Relaxed structures from a DFT study of SiHI adsorbed on Si/Ti-terminated C54-TiSi2(131) (axes a < b < c)

They can include metastable forms and reference structures, such as a clean host or a free molecule. Learned potentials proposed many of the starting structures, and made any amorphous part.

A slab (HISi49Ti24), relaxed in rev-vdW-DF2 with the first 36 atoms held:
75
Lattice="11.2998 0 0 -0.3276 9.7828 0 0 0 22.5" pbc="T T F"
Ti 2.534 0.134 6.02
Si -0.004 1.211 6
Si 8.731 2.317 6.04
Ti 6.192 3.394 6.02
Si 3.653 4.472 6
Si 1.088 5.578 6.04
Ti 9.849 6.655 6.02
Si 7.311 7.733 6
Si 4.746 8.839 6.04
Si 6.667 0.95 6.576
Si 4.103 2.057 6.615
Ti 1.564 3.134 6.596
Si 10.325 4.211 6.576
Si 7.76 5.317 6.615
Ti 5.221 6.395 6.596
Si 2.682 7.472 6.576
Si 0.117 8.578 6.615
Ti 8.879 9.656 6.596
Si 4.083 0.167 8.302
Si 1.518 1.274 8.342
Ti 10.279 2.351 8.322
Si 7.74 3.428 8.302
Si 5.175 4.535 8.342
Ti 2.636 5.612 8.322
Si 0.098 6.689 8.302
Si 8.832 7.796 8.342
Ti 6.294 8.873 8.322
Si 8.189 1.013 8.918
Ti 5.651 2.09 8.898
Si 3.112 3.168 8.878
Si 0.547 4.274 8.918
Ti 9.308 5.351 8.898
Si 6.769 6.428 8.878
Si 4.204 7.535 8.918
Ti 1.666 8.612 8.898
Si 10.427 9.69 8.878
Si 5.651 0.203 10.585
Si 0.491 2.396 10.597
Si 4.167 5.656 10.633
Si 7.845 8.891 10.603
Ti 3.041 1.333 10.696
Si 9.245 3.528 10.689
Ti 6.696 4.588 10.68
Si 1.603 6.8 10.709
Ti 10.36 7.858 10.689
Ti 9.716 1.044 11.21
Si 7.225 2.142 11.173
Ti 2.081 4.309 11.233
Si 10.875 5.416 11.173
Ti 5.75 7.549 11.223
Si 3.243 8.68 11.201
Si 0.941 0.01 11.295
Si 4.615 3.253 11.285
Si 8.264 6.515 11.278
Si 4.783 1.153 12.748
Ti 7.168 0.242 12.845
Si 1.825 2.446 12.907
Ti 10.759 3.559 12.888
Si 8.305 4.532 12.915
Ti 3.139 6.858 12.915
Si 5.656 5.72 13.032
Si 0.693 7.869 12.968
Si 9.31 8.983 12.973
Ti 2.594 0.103 13.542
Si 11.164 1.079 13.54
Si 8.72 2.107 13.511
Ti 6.184 3.19 13.535
Si 3.557 4.466 13.481
Si 1.033 5.434 13.492
Ti 9.856 6.526 13.454
Si 7.285 7.554 13.499
Si 4.839 8.588 13.588
Si 3.872 2.4 14.518
H 5.289 2.601 15.275
I 2.888 0.782 16.363

A slab (HISi49Ti24), relaxed in rev-vdW-DF2 with the first 36 atoms held:
75
Lattice="11.2998 0 0 -0.3276 9.7828 0 0 0 22.5" pbc="T T F"
Ti 2.534 0.134 6.02
Si -0.004 1.211 6
Si 8.731 2.317 6.04
Ti 6.192 3.394 6.02
Si 3.653 4.472 6
Si 1.088 5.578 6.04
Ti 9.849 6.655 6.02
Si 7.311 7.733 6
Si 4.746 8.839 6.04
Si 6.667 0.95 6.576
Si 4.103 2.057 6.615
Ti 1.564 3.134 6.596
Si 10.325 4.211 6.576
Si 7.76 5.317 6.615
Ti 5.221 6.395 6.596
Si 2.682 7.472 6.576
Si 0.117 8.578 6.615
Ti 8.879 9.656 6.596
Si 4.083 0.167 8.302
Si 1.518 1.274 8.342
Ti 10.279 2.351 8.322
Si 7.74 3.428 8.302
Si 5.175 4.535 8.342
Ti 2.636 5.612 8.322
Si 0.098 6.689 8.302
Si 8.832 7.796 8.342
Ti 6.294 8.873 8.322
Si 8.189 1.013 8.918
Ti 5.651 2.09 8.898
Si 3.112 3.168 8.878
Si 0.547 4.274 8.918
Ti 9.308 5.351 8.898
Si 6.769 6.428 8.878
Si 4.204 7.535 8.918
Ti 1.666 8.612 8.898
Si 10.427 9.69 8.878
Si 5.644 0.204 10.588
Si 0.487 2.395 10.584
Si 4.17 5.653 10.634
Si 7.844 8.887 10.6
Ti 3.043 1.329 10.685
Si 9.246 3.527 10.691
Ti 6.7 4.589 10.674
Si 1.606 6.798 10.708
Ti 10.361 7.853 10.686
Ti 9.722 1.038 11.211
Si 7.232 2.143 11.179
Ti 2.084 4.307 11.221
Si 10.878 5.413 11.172
Ti 5.744 7.553 11.239
Si 3.24 8.682 11.208
Si 0.939 0.012 11.288
Si 4.619 3.253 11.291
Si 8.264 6.512 11.285
Ti 7.168 0.232 12.842
Si 4.796 1.174 12.773
Si 1.799 2.452 12.888
Ti 10.756 3.553 12.883
Si 8.307 4.531 12.928
Ti 3.14 6.846 12.914
Si 5.657 5.705 13.023
Si 0.694 7.868 12.963
Si 9.3 8.974 12.966
Ti 2.59 0.113 13.527
Si 8.72 2.092 13.498
Si 3.55 4.438 13.472
Si 1.04 5.42 13.492
Ti 9.859 6.521 13.454
Si 7.283 7.549 13.512
Si 11.176 1.064 13.555
Ti 6.19 3.194 13.55
Si 4.805 8.615 13.6
Si 3.684 2.311 14.508
H 3.136 1.071 15.355
I 5.653 2.872 16.311

A slab (HISi49Ti24), relaxed in rev-vdW-DF2 with the first 36 atoms held:
75
Lattice="11.2998 0 0 -0.3276 9.7828 0 0 0 22.5" pbc="T T F"
Ti 2.534 0.134 6.02
Si -0.004 1.211 6
Si 8.731 2.317 6.04
Ti 6.192 3.394 6.02
Si 3.653 4.472 6
Si 1.088 5.578 6.04
Ti 9.849 6.655 6.02
Si 7.311 7.733 6
Si 4.746 8.839 6.04
Si 6.667 0.95 6.576
Si 4.103 2.057 6.615
Ti 1.564 3.134 6.596
Si 10.325 4.211 6.576
Si 7.76 5.317 6.615
Ti 5.221 6.395 6.596
Si 2.682 7.472 6.576
Si 0.117 8.578 6.615
Ti 8.879 9.656 6.596
Si 4.083 0.167 8.302
Si 1.518 1.274 8.342
Ti 10.279 2.351 8.322
Si 7.74 3.428 8.302
Si 5.175 4.535 8.342
Ti 2.636 5.612 8.322
Si 0.098 6.689 8.302
Si 8.832 7.796 8.342
Ti 6.294 8.873 8.322
Si 8.189 1.013 8.918
Ti 5.651 2.09 8.898
Si 3.112 3.168 8.878
Si 0.547 4.274 8.918
Ti 9.308 5.351 8.898
Si 6.769 6.428 8.878
Si 4.204 7.535 8.918
Ti 1.666 8.612 8.898
Si 10.427 9.69 8.878
Si 0.513 2.399 10.614
Si 4.184 5.644 10.642
Si 7.833 8.914 10.626
Si 5.599 0.251 10.68
Ti 3.049 1.32 10.673
Si 9.244 3.522 10.686
Ti 6.71 4.591 10.675
Si 1.639 6.76 10.671
Ti 10.354 7.856 10.653
Ti 9.727 1.051 11.183
Si 7.223 2.144 11.18
Ti 2.098 4.288 11.218
Si 10.876 5.407 11.182
Ti 5.758 7.562 11.199
Si 3.24 8.649 11.202
Si 0.945 0.022 11.255
Si 4.616 3.251 11.286
Si 8.273 6.527 11.3
Si 0.635 7.848 12.768
Ti 7.128 0.277 12.887
Si 4.675 1.267 12.926
Ti 10.776 3.524 12.878
Si 8.335 4.561 12.913
Si 1.951 2.454 12.975
Si 5.651 5.734 12.978
Ti 3.136 6.779 12.971
Si 9.282 9.02 12.97
Si 1.051 5.347 13.438
Si 11.219 1.054 13.496
Si 8.748 2.09 13.522
Ti 6.212 3.254 13.455
Si 3.69 4.237 13.457
Ti 9.874 6.554 13.547
Si 7.275 7.575 13.494
Si 4.788 8.615 13.514
Ti 2.192 9.774 13.474
Si 1.728 7.664 14.935
H 1.717 9.234 15.321
I 10.699 7.219 16.182
